Relaxed structures: Immm K2PtS2(011) on I4/mcm TlSe(110)

4 cells of K2PtS2(011) on 2 of TlSe(110), with [100] along [001]; the film is strained by −2.5% and −2.6% in the plane and +2.3% along its normal. The learned potential PET-MAD placed the film on the substrate, for up to three pairs of terminations. DFT then relaxed up to 6 Å on each side of the interface, with the rest of the substrate held and the rest of the film rigid, and the same atoms of each slab alone.

The interface (32 K, 16 Pt, 32 S, 32 Se and 32 Tl atoms), relaxed in r2SCAN+rVV10:
144
Lattice="3.7042 5.9855 0 -9.6716 5.9855 0 0 0 60.48" pbc="T T F"
Tl -3.952 4.391 7.702
Tl -6.936 10.376 7.702
Se -2.395 1.482 8.17
Se -5.379 7.468 8.17
Tl -1.359 2.881 10.197
Se -2.357 5.426 10.233
Tl -6.474 6.093 10.188
Tl 0.214 6.093 10.188
Tl -4.343 8.866 10.197
Se -5.34 11.412 10.233
Se -5.476 3.537 10.27
Se 1.212 3.537 10.27
Se -5.408 7.473 12.251
Se 1.28 7.473 12.251
Tl 0.926 1.496 13.11
Tl -3.91 4.489 13.11
Tl 2.778 4.489 13.11
Tl -2.058 7.482 13.11
Se -7.254 4.489 13.909
Se -0.566 4.489 13.909
Se -0.679 0.42 15.954
Se -4.156 2.572 15.954
Tl -1.492 2.993 15.954
Tl -6.328 5.986 15.954
Tl 0.36 5.986 15.954
Se -3.663 6.406 15.954
Se -7.14 8.558 15.954
Tl -4.476 8.978 15.954
Se -7.254 4.489 17.998
Se -0.566 4.489 17.998
Tl 0.926 1.496 18.797
Tl -3.91 4.489 18.797
Tl 2.778 4.489 18.797
Tl -2.058 7.482 18.797
Se -2.418 1.496 19.596
Se -5.402 7.482 19.596
Tl -1.492 2.993 21.641
Se -5.515 3.413 21.641
Se 1.173 3.413 21.641
Se -8.992 5.565 21.641
Se -2.304 5.565 21.641
Tl -6.328 5.986 21.641
Tl 0.36 5.986 21.641
Tl -4.476 8.978 21.641
Se -2.418 1.496 23.685
Se -5.402 7.482 23.685
Tl 2.702 4.456 24.438
Tl -2.06 7.568 24.438
Tl -3.799 4.547 24.546
Tl -8.745 7.359 24.544
Se -7.225 4.475 25.251
Se -0.541 4.467 25.251
Tl 0.295 6.131 27.165
Tl -4.64 8.97 27.163
Se -4.057 2.728 27.29
Se -7.239 8.396 27.285
Tl -1.345 2.976 27.365
Tl -6.251 5.857 27.368
Se 2.962 6.364 27.497
Se -3.658 6.478 27.495
Se -0.617 4.694 29.302
Se -3.76 10.424 29.302
Tl 2.321 4.188 30.008
Tl -2.008 8.005 30.002
K -2.438 2.701 31.664
K -6.5 6.944 31.681
K -0.682 5.6 32.382
K -4.605 10.066 32.38
S 0.62 2.755 32.523
S -5.181 4.182 32.522
S 2.344 5.847 32.631
S -3.476 7.247 32.631
Pt 0.397 0.831 33.841
Pt -3.561 5.241 33.842
Pt 2.212 3.832 33.86
Pt -1.733 8.264 33.861
S -3.705 3.27 35.092
S -7.573 7.824 35.09
S -1.931 6.311 35.184
S -5.8 10.866 35.183
K -0.607 3.439 35.619
K -6.343 4.975 35.62
K 1.231 6.468 35.647
K -4.53 7.966 35.647
K -2.978 4.935 37.858
K -8.74 6.431 37.858
K -1.126 7.928 37.858
K -6.888 9.424 37.858
S -1.728 2.091 38.359
S 0.124 5.084 38.359
S -5.638 6.581 38.359
S -3.786 9.573 38.359
Pt -0.028 3.109 39.626
Pt -5.79 4.605 39.626
Pt 1.824 6.102 39.626
Pt -3.938 7.598 39.626
S -0.182 1.134 40.892
S 1.67 4.127 40.892
S -4.092 5.623 40.892
S -2.24 8.616 40.892
K -2.842 2.779 41.394
K -0.99 5.772 41.394
K -6.752 7.268 41.394
K -4.9 10.261 41.394
K 0.552 2.75 43.61
K -5.209 4.246 43.61
K 2.405 5.742 43.61
K -3.357 7.239 43.61
S -2.107 4.396 44.111
S -7.869 5.892 44.111
S -0.255 7.388 44.111
S -6.017 8.885 44.111
Pt -2.26 2.42 45.378
Pt -0.408 5.413 45.378
Pt -6.169 6.909 45.378
Pt -4.317 9.902 45.378
S -0.561 3.438 46.644
S -6.323 4.934 46.644
S 1.291 6.431 46.644
S -4.471 7.927 46.644
K -3.222 5.083 47.146
K -8.984 6.58 47.146
K -1.37 8.076 47.146
K -7.131 9.572 47.146
K -1.705 2.068 49.314
K 0.147 5.061 49.314
K -5.614 6.557 49.314
K -3.762 9.55 49.314
S -4.358 3.711 49.834
S -2.506 6.704 49.834
S -8.268 8.2 49.834
S -6.416 11.193 49.834
Pt -2.65 4.724 51.099
Pt -8.412 6.22 51.099
Pt -0.798 7.717 51.099
Pt -6.56 9.213 51.099
S -2.84 2.774 52.386
S -0.987 5.767 52.386
S -6.749 7.263 52.386
S -4.897 10.256 52.386
K 0.23 2.945 52.768
K -5.532 4.441 52.768
K 2.082 5.938 52.768
K -3.68 7.434 52.768

The strained slab of Immm K2PtS2(011) alone (32 K, 16 Pt and 32 S atoms), relaxed in r2SCAN+rVV10:
80
Lattice="3.7042 5.9855 0 -9.6716 5.9855 0 0 0 33.6" pbc="T T F"
K -2.595 2.628 6.536
K -0.743 5.621 6.536
K -6.505 7.117 6.536
K -4.652 10.11 6.536
S 0.485 2.792 6.869
S -5.277 4.289 6.869
S 2.337 5.785 6.869
S -3.425 7.281 6.869
Pt 0.292 0.842 8.166
Pt 2.144 3.835 8.166
Pt -3.617 5.331 8.166
Pt -1.765 8.324 8.166
S -3.771 3.357 9.446
S -1.919 6.349 9.446
S -7.681 7.846 9.446
S -5.829 10.838 9.446
K -0.649 3.494 9.966
K -6.411 4.991 9.966
K 1.203 6.487 9.966
K -4.559 7.983 9.966
K -3.031 4.967 12.158
K -8.793 6.463 12.158
K -1.179 7.96 12.158
K -6.941 9.456 12.158
S -1.781 2.124 12.659
S 0.071 5.116 12.659
S -5.691 6.613 12.659
S -3.839 9.605 12.659
Pt -0.081 3.141 13.927
Pt -5.843 4.637 13.927
Pt 1.771 6.134 13.927
Pt -3.991 7.63 13.927
S -0.235 1.166 15.192
S 1.617 4.159 15.192
S -4.145 5.655 15.192
S -2.293 8.648 15.192
K -2.895 2.811 15.694
K -1.043 5.804 15.694
K -6.805 7.3 15.694
K -4.953 10.293 15.694
K 0.499 2.782 17.91
K -5.262 4.278 17.91
K 2.352 5.775 17.91
K -3.41 7.271 17.91
S -2.16 4.428 18.411
S -7.922 5.924 18.411
S -0.308 7.42 18.411
S -6.07 8.917 18.411
Pt -2.313 2.452 19.678
Pt -0.46 5.445 19.678
Pt -6.222 6.942 19.678
Pt -4.37 9.934 19.678
S -0.614 3.47 20.944
S -6.376 4.966 20.944
S 1.238 6.463 20.944
S -4.524 7.959 20.944
K -3.275 5.115 21.446
K -9.036 6.612 21.446
K -1.422 8.108 21.446
K -7.184 9.604 21.446
K -1.758 2.1 23.615
K 0.094 5.093 23.615
K -5.667 6.589 23.615
K -3.815 9.582 23.615
S 1.351 2.247 24.134
S -4.411 3.743 24.134
S 3.203 5.239 24.134
S -2.559 6.736 24.134
Pt -2.703 4.756 25.399
Pt -8.465 6.252 25.399
Pt -0.851 7.749 25.399
Pt -6.613 9.245 25.399
S -2.892 2.806 26.687
S -1.04 5.799 26.687
S -6.802 7.295 26.687
S -4.95 10.288 26.687
K 0.177 2.977 27.069
K -5.585 4.473 27.069
K 2.029 5.97 27.069
K -3.733 7.466 27.069
